Relaxed structures: F-43m GaN(111)A on Pbam Ca2SnO4(010)

4 cells of GaN(111)A on 2 of Ca2SnO4(010), with [1-10] along [001]; the film is strained by +4.4% and +2.8% in the plane and −1.4% along its normal. The learned potential PET-MAD placed the film on the substrate, for up to three pairs of terminations. DFT then relaxed up to 6 Å on each side of the interface, with the rest of the substrate held and the rest of the film rigid, and the same atoms of each slab alone.

The strained slab of F-43m GaN(111)A alone (36 Ga and 36 N atoms), relaxed in r2SCAN+rVV10:
72
Lattice="-6.5358 0 0 -3.2679 -5.7479 0 0 0 35.84" pbc="T T F"
Ga -6.542 -3.1 6.598
Ga -4.963 -0.328 6.599
Ga -1.584 -0.329 6.598
N -6.541 -5.073 6.836
N -3.273 -5.121 6.858
N -4.939 -2.177 6.86
N -1.609 -2.178 6.86
Ga -3.274 -5.041 8.799
Ga -4.895 -2.195 8.804
Ga -1.653 -2.195 8.803
Ga -6.542 -5.062 8.894
N -8.174 -4.095 9.429
N -4.909 -4.095 9.429
N -3.274 -1.218 9.43
N -6.542 -1.221 9.467
Ga -8.177 -4.082 11.39
Ga -4.909 -4.082 11.39
Ga -6.543 -1.208 11.39
Ga -3.275 -1.208 11.39
N -6.542 -3.119 11.999
N -3.274 -3.119 11.999
N -4.908 -0.245 11.999
N -1.64 -0.245 11.999
Ga -6.543 -3.124 13.95
Ga -3.275 -3.124 13.95
Ga -4.909 -0.25 13.95
Ga -1.641 -0.25 13.95
N -6.542 -5.035 14.559
N -3.274 -5.035 14.559
N -4.908 -2.161 14.559
N -1.64 -2.161 14.559
Ga -6.543 -5.04 16.511
Ga -3.275 -5.04 16.511
Ga -4.909 -2.166 16.511
Ga -1.641 -2.166 16.511
N -8.176 -4.077 17.12
N -4.908 -4.077 17.12
N -6.542 -1.203 17.12
N -3.274 -1.203 17.12
Ga -8.177 -4.082 19.072
Ga -4.909 -4.082 19.072
Ga -6.543 -1.208 19.072
Ga -3.275 -1.208 19.072
N -6.542 -3.119 19.681
N -3.274 -3.119 19.681
N -4.908 -0.245 19.681
N -1.64 -0.245 19.681
Ga -6.543 -3.124 21.633
Ga -3.275 -3.124 21.633
Ga -4.909 -0.25 21.633
Ga -1.641 -0.25 21.633
N -6.542 -5.035 22.242
N -3.274 -5.035 22.242
N -4.908 -2.161 22.242
N -1.64 -2.161 22.242
Ga -6.542 -5.025 24.214
Ga -3.276 -5.02 24.21
Ga -4.904 -2.144 24.213
Ga -1.646 -2.144 24.214
N -8.17 -4.05 24.77
N -4.916 -4.048 24.771
N -6.543 -1.188 24.77
N -3.276 -1.179 24.767
Ga -8.219 -4.062 26.777
Ga -4.87 -4.062 26.78
Ga -3.277 -1.164 26.826
Ga -6.544 -1.113 26.775
N -3.277 -3.066 27.181
N -4.907 -0.197 27.18
N -1.647 -0.197 27.182
N -6.544 -3.072 27.327
Ga -6.547 -3.038 29.249

The interface (16 Ca, 36 Ga, 36 N, 32 O and 8 Sn atoms), relaxed in r2SCAN+rVV10:
128
Lattice="-6.5358 0 0 -3.2679 -5.7479 0 0 0 56" pbc="T T F"
O -4.905 -1.869 6.627
O -1.637 -1.869 6.627
Ca -6.538 -0.511 6.863
Ca -3.27 -0.511 6.863
O -6.536 -4.233 7.932
O -3.268 -4.233 7.932
Sn -8.17 -2.897 8.362
Sn -4.902 -2.897 8.362
O -6.537 -1.609 8.943
O -3.268 -1.609 8.943
Ca -6.535 -5.338 10.184
Ca -3.267 -5.338 10.184
O -8.17 -3.673 10.244
O -4.902 -3.673 10.244
O -4.903 -0.788 11.361
O -1.635 -0.788 11.361
Ca -6.536 -2.471 11.457
Ca -3.268 -2.471 11.457
O -6.536 -4.443 12.741
O -3.268 -4.443 12.741
Sn -4.902 0 13.216
Sn -1.634 0 13.216
O -6.536 -1.305 13.691
O -3.268 -1.305 13.691
Ca -6.536 -3.277 14.975
Ca -3.268 -3.277 14.975
O -8.17 -4.962 15.086
O -4.902 -4.962 15.086
O -4.902 -2.088 16.186
O -1.634 -2.088 16.186
Ca -6.536 -0.403 16.297
Ca -3.268 -0.403 16.297
O -6.536 -4.179 17.581
O -3.268 -4.179 17.581
Sn -4.902 -2.874 18.056
Sn -1.634 -2.874 18.056
O -6.536 -1.569 18.531
O -3.268 -1.569 18.531
Ca -3.268 -5.361 19.833
Ca -6.536 -5.311 19.838
O -8.169 -3.654 19.916
O -4.903 -3.654 19.916
Ca -3.268 -2.425 20.995
O -4.924 -0.807 21.071
O -1.612 -0.807 21.071
Ca -6.536 -2.477 21.225
O -6.535 -4.533 22.203
O -3.267 -4.404 22.306
Sn -8.137 -5.664 22.901
Sn -4.934 -5.664 22.901
O -3.267 -1.205 23.454
O -6.535 -1.135 23.491
Ca -3.267 -3.262 24.236
O -8.112 -4.573 24.629
O -4.958 -4.572 24.629
Ca -6.534 -1.992 25.662
Ga -8.087 -4.798 26.466
Ga -4.982 -4.798 26.466
Ga -3.266 -1.793 26.84
N -3.267 -3.754 26.962
N -4.896 -0.907 26.994
N -1.637 -0.907 26.994
N -6.535 -3.874 27.059
Ga -6.534 -3.781 28.94
Ga -3.266 -3.779 28.974
Ga -4.926 -0.906 28.957
Ga -1.607 -0.906 28.957
N -6.534 -5.705 29.584
N -3.266 -5.676 29.556
N -4.899 -2.813 29.567
N -1.634 -2.813 29.567
Ga -6.534 -5.678 31.515
Ga -3.267 -5.678 31.515
Ga -4.901 -2.804 31.515
Ga -1.633 -2.804 31.515
N -8.168 -4.714 32.124
N -4.9 -4.714 32.124
N -6.534 -1.84 32.124
N -3.266 -1.84 32.124
Ga -8.168 -4.72 34.076
Ga -4.901 -4.72 34.076
Ga -6.534 -1.846 34.076
Ga -3.267 -1.846 34.076
N -6.534 -3.756 34.685
N -3.266 -3.756 34.685
N -4.9 -0.882 34.685
N -1.632 -0.882 34.685
Ga -6.534 -3.762 36.636
Ga -3.267 -3.762 36.636
Ga -4.901 -0.888 36.636
Ga -1.633 -0.888 36.636
N -6.534 -5.672 37.245
N -3.266 -5.672 37.245
N -4.9 -2.798 37.245
N -1.632 -2.798 37.245
Ga -6.534 -5.678 39.197
Ga -3.267 -5.678 39.197
Ga -4.901 -2.804 39.197
Ga -1.633 -2.804 39.197
N -8.168 -4.714 39.806
N -4.9 -4.714 39.806
N -6.534 -1.84 39.806
N -3.266 -1.84 39.806
Ga -8.168 -4.72 41.758
Ga -4.901 -4.72 41.758
Ga -6.534 -1.846 41.758
Ga -3.267 -1.846 41.758
N -6.534 -3.756 42.367
N -3.266 -3.756 42.367
N -4.9 -0.882 42.367
N -1.632 -0.882 42.367
Ga -6.535 -3.742 44.336
Ga -3.266 -3.747 44.339
Ga -4.905 -0.865 44.339
Ga -1.628 -0.865 44.339
N -6.534 -5.658 44.895
N -3.267 -5.649 44.892
N -4.894 -2.771 44.895
N -1.64 -2.77 44.897
Ga -6.536 -5.583 46.9
Ga -4.943 -2.784 46.903
Ga -1.593 -2.784 46.905
Ga -3.269 -5.633 46.951
N -8.174 -4.667 47.307
N -4.899 -4.667 47.305
N -6.537 -1.788 47.306
N -3.268 -1.793 47.453
Ga -3.271 -1.759 49.375

The interface (16 Ca, 36 Ga, 36 N, 32 O and 8 Sn atoms), relaxed in r2SCAN+rVV10:
128
Lattice="-6.5358 0 0 -3.2679 -5.7479 0 0 0 56" pbc="T T F"
O -8.17 -5.042 7.363
O -4.902 -5.042 7.363
Ca -6.535 -3.573 7.366
Ca -3.267 -3.573 7.366
O -4.902 -2.159 8.343
O -1.634 -2.159 8.343
Ca -6.535 -0.454 8.491
Ca -3.267 -0.454 8.491
O -6.537 -4.192 9.812
O -3.269 -4.192 9.812
Sn -8.17 -2.888 10.248
Sn -4.902 -2.888 10.248
O -6.536 -1.583 10.722
O -3.268 -1.583 10.722
Ca -6.536 -5.345 12.005
Ca -3.268 -5.345 12.005
O -8.17 -3.66 12.116
O -4.902 -3.66 12.116
O -4.902 -0.786 13.216
O -1.634 -0.786 13.216
Ca -6.536 -2.471 13.327
Ca -3.268 -2.471 13.327
O -6.536 -4.443 14.611
O -3.268 -4.443 14.611
Sn -4.902 0 15.086
Sn -1.634 0 15.086
O -6.536 -1.305 15.561
O -3.268 -1.305 15.561
Ca -6.536 -3.277 16.845
Ca -3.268 -3.277 16.845
O -8.17 -4.962 16.956
O -4.902 -4.962 16.956
O -4.902 -2.088 18.056
O -1.634 -2.088 18.056
Ca -6.536 -0.403 18.167
Ca -3.268 -0.403 18.167
O -6.536 -4.179 19.451
O -3.268 -4.179 19.451
Sn -4.902 -2.874 19.926
Sn -1.634 -2.874 19.926
O -6.535 -1.563 20.418
O -3.268 -1.563 20.418
Ca -6.531 -5.349 21.691
Ca -3.272 -5.349 21.69
O -8.169 -3.691 21.791
O -4.901 -3.65 21.752
Ca -6.507 -2.488 23.045
Ca -3.296 -2.488 23.045
O -1.633 -0.963 22.975
O -4.901 -0.772 23.214
O -6.348 -4.512 23.896
O -3.453 -4.513 23.896
Sn -4.901 -5.662 24.651
Sn -8.169 -5.133 24.738
N -8.171 -3.32 25.642
O -6.55 -0.499 25.817
O -3.25 -0.497 25.818
Ga -8.166 -3.381 27.457
Ga -6.511 -0.502 27.657
Ga -3.286 -0.502 27.658
Ga -4.897 -3.348 27.909
N -4.898 -5.266 28.241
N -8.166 -5.287 28.253
N -6.533 -2.4 28.261
N -3.263 -2.399 28.262
Ga -8.166 -5.262 30.187
Ga -4.898 -5.266 30.227
Ga -6.54 -2.387 30.221
Ga -3.256 -2.387 30.221
N -6.532 -4.298 30.812
N -3.264 -4.298 30.813
N -4.898 -1.424 30.82
N -1.63 -1.419 30.808
Ga -6.532 -4.285 32.766
Ga -3.264 -4.285 32.766
Ga -4.898 -1.411 32.766
Ga -1.63 -1.411 32.766
N -8.165 -3.322 33.375
N -4.897 -3.322 33.375
N -6.531 -0.448 33.375
N -3.263 -0.448 33.375
Ga -8.166 -3.327 35.327
Ga -4.898 -3.327 35.327
Ga -6.532 -0.453 35.327
Ga -3.264 -0.453 35.327
N -8.165 -5.238 35.936
N -4.897 -5.238 35.936
N -6.532 -2.364 35.936
N -3.263 -2.364 35.936
Ga -8.166 -5.243 37.887
Ga -4.898 -5.243 37.887
Ga -6.532 -2.369 37.887
Ga -3.264 -2.369 37.887
N -6.532 -4.28 38.496
N -3.263 -4.28 38.496
N -4.897 -1.406 38.496
N -1.63 -1.406 38.496
Ga -6.532 -4.285 40.448
Ga -3.264 -4.285 40.448
Ga -4.898 -1.411 40.448
Ga -1.63 -1.411 40.448
N -8.165 -3.322 41.057
N -4.897 -3.322 41.057
N -6.531 -0.448 41.057
N -3.263 -0.448 41.057
Ga -8.166 -3.327 43.009
Ga -4.898 -3.327 43.009
Ga -6.532 -0.453 43.009
Ga -3.264 -0.453 43.009
N -8.165 -5.238 43.618
N -4.897 -5.238 43.618
N -6.532 -2.364 43.618
N -3.263 -2.364 43.618
Ga -8.167 -5.222 45.534
Ga -4.899 -5.248 45.576
Ga -6.552 -2.337 45.575
Ga -3.244 -2.339 45.575
N -6.512 -4.244 46.174
N -3.287 -4.246 46.177
N -4.897 -1.41 46.177
N -1.631 -1.384 46.153
Ga -6.79 -4.401 48.099
Ga -3.003 -4.4 48.102
Ga -4.899 -1.062 48.097
Ga -1.629 -1.372 48.173
N -8.164 -3.256 48.653
N -6.558 -0.415 48.656
N -3.238 -0.417 48.655

The strained slab of F-43m GaN(111)A alone (36 Ga and 36 N atoms), relaxed in r2SCAN+rVV10:
72
Lattice="-6.5358 0 0 -3.2679 -5.7479 0 0 0 35.84" pbc="T T F"
N -4.896 -1.444 6.814
Ga -4.896 -3.115 7.865
Ga -6.338 -0.613 7.871
Ga -3.454 -0.613 7.871
N -4.896 -5.288 8.295
Ga -8.164 -3.384 8.446
N -8.164 -5.229 8.703
N -6.581 -2.439 8.703
N -3.21 -2.439 8.703
Ga -4.896 -5.275 10.39
Ga -8.164 -5.281 10.628
Ga -6.529 -2.401 10.628
Ga -3.264 -2.401 10.627
N -6.506 -4.325 11.172
N -3.287 -4.325 11.172
N -4.896 -1.438 11.188
N -1.629 -1.408 11.172
Ga -6.532 -4.299 13.125
Ga -3.264 -4.299 13.125
Ga -4.898 -1.425 13.125
Ga -1.63 -1.425 13.125
N -8.165 -3.336 13.734
N -4.897 -3.336 13.734
N -6.531 -0.462 13.734
N -3.263 -0.462 13.734
Ga -8.166 -3.341 15.686
Ga -4.898 -3.341 15.686
Ga -6.532 -0.467 15.686
Ga -3.264 -0.467 15.686
N -8.165 -5.252 16.295
N -4.897 -5.252 16.295
N -6.531 -2.378 16.295
N -3.263 -2.378 16.295
Ga -8.166 -5.257 18.247
Ga -4.898 -5.257 18.247
Ga -6.532 -2.383 18.247
Ga -3.264 -2.383 18.247
N -6.531 -4.294 18.856
N -3.263 -4.294 18.856
N -4.897 -1.42 18.856
N -1.629 -1.42 18.856
Ga -6.532 -4.299 20.807
Ga -3.264 -4.299 20.807
Ga -4.898 -1.425 20.807
Ga -1.63 -1.425 20.807
N -8.165 -3.336 21.416
N -4.897 -3.336 21.416
N -6.531 -0.462 21.416
N -3.263 -0.462 21.416
Ga -8.166 -3.341 23.368
Ga -4.898 -3.341 23.368
Ga -6.532 -0.467 23.368
Ga -3.264 -0.467 23.368
N -8.165 -5.252 23.977
N -4.897 -5.252 23.977
N -6.531 -2.378 23.977
N -3.263 -2.378 23.977
Ga -4.899 -5.262 25.936
Ga -8.167 -5.236 25.893
Ga -6.552 -2.351 25.935
Ga -3.243 -2.353 25.935
N -6.512 -4.258 26.534
N -3.287 -4.26 26.536
N -4.897 -1.424 26.536
N -1.631 -1.398 26.512
Ga -6.789 -4.415 28.459
Ga -3.003 -4.414 28.461
Ga -1.629 -1.386 28.532
Ga -4.899 -1.076 28.457
N -8.164 -3.269 29.012
N -6.558 -0.429 29.016
N -3.238 -0.43 29.015
